Relaxed structures: P6/mmm NbB2(10-11) on P212121 BaSiO3(001)

4 cells of NbB2(10-11) on 2 of BaSiO3(001), with [2-1-1-3] along [100]; the film is strained by +1.0% and −4.6% in the plane and +0.9% along its normal. The learned potential PET-MAD placed the film on the substrate, for up to three pairs of terminations. DFT then relaxed up to 6 Å on each side of the interface, with the rest of the substrate held and the rest of the film rigid, and the same atoms of each slab alone.

The interface (48 B, 12 Ba, 24 Nb, 36 O and 12 Si atoms), relaxed in r2SCAN+rVV10:
132
Lattice="4.5694 0 0 0 11.153 0 0 0 43.2" pbc="T T F"
O 3.473 2.272 6.722
O 3.473 7.848 6.722
Ba 1.258 3.793 7.012
Ba 1.258 9.37 7.012
O 3.467 5.154 7.509
O 3.467 10.731 7.509
Si 3.771 1.128 7.778
Si 3.771 6.704 7.778
O 0.84 1.173 8.159
O 0.84 6.749 8.159
O 3.126 1.515 9.288
O 3.126 7.092 9.288
Si 1.502 1.656 9.607
Si 1.502 7.233 9.607
O 1.205 3.227 9.796
O 1.205 8.803 9.796
Ba 3.545 4.535 10.462
Ba 3.545 10.111 10.462
O 1.159 0.664 10.811
O 1.159 6.241 10.811
O 3.412 3.43 12.846
O 3.412 9.006 12.846
Ba 1.054 1.756 13.169
Ba 1.054 7.333 13.169
O 3.398 0.448 13.756
O 3.398 6.024 13.756
Si 3.098 4.471 14.02
Si 3.098 10.048 14.02
O 1.476 4.358 14.388
O 1.476 9.934 14.388
O 3.761 4.007 15.478
O 3.761 9.584 15.478
Si 0.814 3.893 15.846
Si 0.814 9.47 15.846
O 1.114 2.341 16.11
O 1.114 7.917 16.11
Ba 3.339 1.032 16.697
Ba 3.339 6.609 16.697
O 1.127 4.935 17.02
O 1.127 10.512 17.02
O 3.764 7.81 19.065
O 2.907 1.839 19.192
Ba 1.168 3.784 19.297
O 3.416 5.152 19.425
Ba 1.411 9.416 19.374
Si 3.893 6.548 20.048
O 3.859 10.741 20.278
Si 3.349 1.09 20.541
O 0.888 6.279 20.564
O 4.464 2.081 21.288
O 3.207 6.87 21.514
O 2.156 0.935 21.688
Si 1.595 6.95 21.93
O 1.229 8.508 21.927
Si 0.919 1.607 22.553
Ba 3.573 9.565 22.704
Ba 3.581 4.38 22.877
O 1.469 6.003 23.198
O 1.266 2.993 23.292
O 0.181 0.518 23.449
B 3.281 2.478 25.43
B 0.938 8.075 25.381
B 2.149 10.822 25.426
B 4.379 5.267 25.45
Nb 4.447 0.514 25.688
Nb 1.003 3.277 25.689
Nb 2.061 6.101 25.694
B 2.162 1.28 25.821
B 4.372 6.882 25.763
B 0.983 9.662 25.821
B 3.263 4.078 25.857
Nb 3.247 8.874 25.855
B 1.082 1.661 27.408
B 2.204 4.447 27.401
B 3.35 7.219 27.434
B 4.518 10.039 27.433
Nb 3.386 2.448 27.779
Nb 4.51 5.23 27.779
Nb 1.076 8.019 27.79
Nb 2.252 10.826 27.805
B 4.552 0.459 28.121
B 1.116 3.24 28.113
B 2.244 6.024 28.113
B 3.4 8.813 28.139
B 3.477 0.833 29.532
B 0.043 3.622 29.522
B 1.186 6.407 29.524
B 2.332 9.195 29.529
Nb 1.216 1.623 29.886
Nb 2.357 4.403 29.886
Nb 3.502 7.192 29.901
Nb 0.071 9.984 29.896
B 3.531 2.41 30.243
B 0.104 5.199 30.243
B 1.247 7.987 30.243
B 2.389 10.775 30.243
B 2.471 2.778 31.643
B 3.613 5.567 31.643
B 0.186 8.355 31.643
B 1.329 11.143 31.643
Nb 3.649 0.772 31.993
Nb 0.222 3.56 31.993
Nb 1.365 6.348 31.993
Nb 2.507 9.137 31.993
B 1.393 1.56 32.349
B 2.535 4.348 32.349
B 3.678 7.136 32.349
B 0.251 9.924 32.349
B 0.323 1.921 33.747
B 1.465 4.709 33.747
B 2.608 7.497 33.747
B 3.75 10.286 33.747
Nb 2.64 2.708 34.086
Nb 3.782 5.497 34.086
Nb 0.355 8.285 34.086
Nb 1.498 11.073 34.086
B 3.788 0.714 34.447
B 0.361 3.503 34.447
B 1.503 6.291 34.447
B 2.646 9.079 34.447
B 2.755 1.071 36.071
Nb 0.49 1.852 36.099
B 3.898 3.859 36.071
Nb 1.633 4.64 36.099
B 0.47 6.647 36.071
Nb 2.775 7.429 36.099
B 1.613 9.435 36.071
Nb 3.917 10.217 36.099
B 2.746 2.677 36.504
B 3.889 5.465 36.504
B 0.462 8.253 36.504
B 1.604 11.041 36.504

The strained slab of P6/mmm NbB2(10-11) alone (48 B and 24 Nb atoms), relaxed in r2SCAN+rVV10:
72
Lattice="4.5694 0 0 0 11.153 0 0 0 25.6" pbc="T T F"
B 3.231 2.455 7.231
B 4.374 5.244 7.231
B 0.947 8.032 7.231
B 2.089 10.82 7.231
B 2.091 1.275 7.61
B 3.234 4.064 7.61
B 4.376 6.852 7.61
B 0.949 9.64 7.61
Nb 4.374 0.494 7.651
Nb 0.947 3.282 7.651
Nb 2.089 6.07 7.651
Nb 3.231 8.858 7.651
B 1.061 1.634 9.292
B 2.203 4.422 9.292
B 3.346 7.21 9.292
B 4.488 9.998 9.292
Nb 3.349 2.425 9.654
Nb 4.491 5.214 9.654
Nb 1.064 8.002 9.654
Nb 2.207 10.79 9.654
B 4.521 0.429 9.987
B 1.094 3.218 9.987
B 2.236 6.006 9.987
B 3.378 8.794 9.987
B 3.447 0.807 11.386
B 0.02 3.595 11.386
B 1.163 6.383 11.386
B 2.305 9.172 11.386
Nb 1.188 1.593 11.755
Nb 2.33 4.382 11.755
Nb 3.472 7.17 11.755
Nb 0.045 9.958 11.755
B 3.505 2.384 12.101
B 0.078 5.173 12.101
B 1.22 7.961 12.101
B 2.362 10.749 12.101
B 2.444 2.752 13.5
B 3.587 5.541 13.5
B 0.16 8.329 13.5
B 1.302 11.117 13.5
Nb 3.623 0.746 13.85
Nb 0.196 3.534 13.85
Nb 1.338 6.323 13.85
Nb 2.481 9.111 13.85
B 1.366 1.534 14.207
B 2.509 4.322 14.207
B 3.651 7.11 14.207
B 0.224 9.898 14.207
B 0.296 1.895 15.605
B 1.439 4.683 15.605
B 2.581 7.471 15.605
B 3.724 10.26 15.605
Nb 2.614 2.682 15.944
Nb 3.756 5.471 15.944
Nb 0.329 8.259 15.944
Nb 1.471 11.047 15.944
B 3.762 0.689 16.305
B 0.335 3.477 16.305
B 1.477 6.265 16.305
B 2.619 9.053 16.305
B 2.729 1.045 17.929
B 3.871 3.833 17.929
B 0.444 6.621 17.929
B 1.586 9.409 17.929
Nb 0.464 1.826 17.956
Nb 1.606 4.614 17.956
Nb 2.749 7.403 17.956
Nb 3.891 10.191 17.956
B 2.72 2.651 18.362
B 3.862 5.439 18.362
B 0.435 8.227 18.362
B 1.577 11.015 18.362
